Relaxed surfaces of TiCrC2 (R-3m)

Miller indices refer to the conventional cell with roughly a = 3.0 Å, c = 14.5 Å. A slab's termination, or an adsorbate's site, needn't be the most stable one. Unless it was free, the lattice is the bulk crystal's, which may come from another functional.

A (10-14) slab (10 C, 5 Cr and 5 Ti atoms, net moment 8.2 μB), relaxed in r2SCAN:
20
Lattice="3.0101 0 0 0 5.933 0 0 0 23.2104" pbc="T T F"
C 0 2.933 7.346
Ti 1.505 1.374 7.438
C 0 5.762 7.365
Cr 1.505 4.336 7.564
C 1.505 1.351 9.488
Ti 0 2.837 9.549
C 1.505 4.39 9.451
Cr 0 5.827 9.482
Cr 1.505 1.439 11.605
C 0 2.881 11.649
Ti 1.505 4.406 11.605
C 0 5.931 11.562
Ti 0 0.042 13.661
C 1.505 1.528 13.722
Cr 0 2.984 13.729
C 1.505 4.421 13.759
Cr 1.505 4.476 15.646
Ti 1.505 1.505 15.773
C 0 3.049 15.845
C 0 5.879 15.865

A (10-14) slab with CrTi beyond the crystal's formula (22 C, 12 Cr and 12 Ti atoms, net moment 19.5 μB), relaxed in r2SCAN:
46
Lattice="6.0202 0 0 3.0101 5.933 0 0 0 25.3231" pbc="T T F"
C 3.011 0.183 7.295
C 6.02 2.91 7.334
C 3.01 3.056 7.35
Ti 4.605 4.476 7.457
Ti 7.435 4.474 7.455
Cr 1.668 1.672 7.59
Cr 4.353 1.672 7.589
C 1.505 1.528 9.449
C 4.515 1.528 9.449
Cr 3.01 0.092 9.471
C 4.524 4.581 9.483
C 7.516 4.582 9.483
Cr 6.019 0.089 9.591
Ti 6.019 3.044 9.565
Ti 3.011 3.121 9.589
C 0.001 0.001 11.566
C 3.01 0.004 11.553
Ti 1.515 1.532 11.625
Ti 4.506 1.53 11.63
Cr 4.53 4.504 11.623
Cr 7.51 4.511 11.612
C 3.011 3.048 11.654
C 6.02 3.047 11.65
Cr 3.026 2.949 13.712
Cr 6.005 2.957 13.7
C 4.515 4.413 13.673
C 7.524 4.412 13.669
Ti 6.029 5.93 13.693
Ti 9.02 5.929 13.698
C 1.504 1.526 13.757
C 4.516 1.523 13.77
Cr 1.506 1.438 15.732
Ti 7.524 4.339 15.734
C 3.019 2.878 15.84
C 6.011 2.879 15.84
Ti 4.516 4.416 15.758
Cr 4.515 1.435 15.852
C 3.01 5.932 15.874
C 6.02 5.932 15.875
Cr 6.183 5.788 17.734
Cr 8.867 5.788 17.733
Ti 3.101 2.986 17.868
Ti 5.931 2.984 17.866
C 4.515 1.344 18.028
C 7.526 4.404 17.973
C 4.515 4.55 17.99

A (10-14) slab with Cr2 beyond the crystal's formula (20 C, 12 Cr and 10 Ti atoms, net moment 25.7 μB), relaxed in r2SCAN:
42
Lattice="3.0101 0 0 0 11.8659 0 0 0 25.3231" pbc="T T F"
C 0 5.884 7.254
C 0 8.997 7.339
Ti 1.505 7.438 7.447
Cr 1.505 4.696 7.463
Cr 1.505 10.195 7.588
C 1.505 4.382 9.345
C 1.505 1.334 9.493
Ti 0 2.803 9.544
Cr 0 5.851 9.475
C 1.505 7.347 9.477
C 1.505 10.442 9.492
Ti 0 8.866 9.588
Cr 0 0.004 9.752
C 0 5.93 11.498
C 0 2.88 11.589
Ti 1.505 4.416 11.551
Cr 1.505 7.372 11.563
C 0 11.864 11.649
Cr 1.505 1.429 11.671
C 0 8.824 11.664
Ti 1.505 10.306 11.709
Ti 0 5.966 13.614
C 1.505 1.526 13.734
Cr 0 2.976 13.652
C 1.505 4.408 13.674
C 1.505 7.448 13.66
Cr 0 8.9 13.76
C 1.505 10.342 13.825
Ti 0 11.856 13.772
Cr 1.505 4.402 15.571
Ti 1.505 7.406 15.735
Ti 1.505 1.603 15.779
C 0 3.072 15.83
C 0 5.829 15.831
C 0 8.925 15.846
Cr 1.505 10.42 15.848
C 0 0.024 15.978
Cr 0 6.077 17.735
Ti 0 8.833 17.876
Cr 0 11.576 17.86
C 1.505 7.275 17.984
C 1.505 10.388 18.069
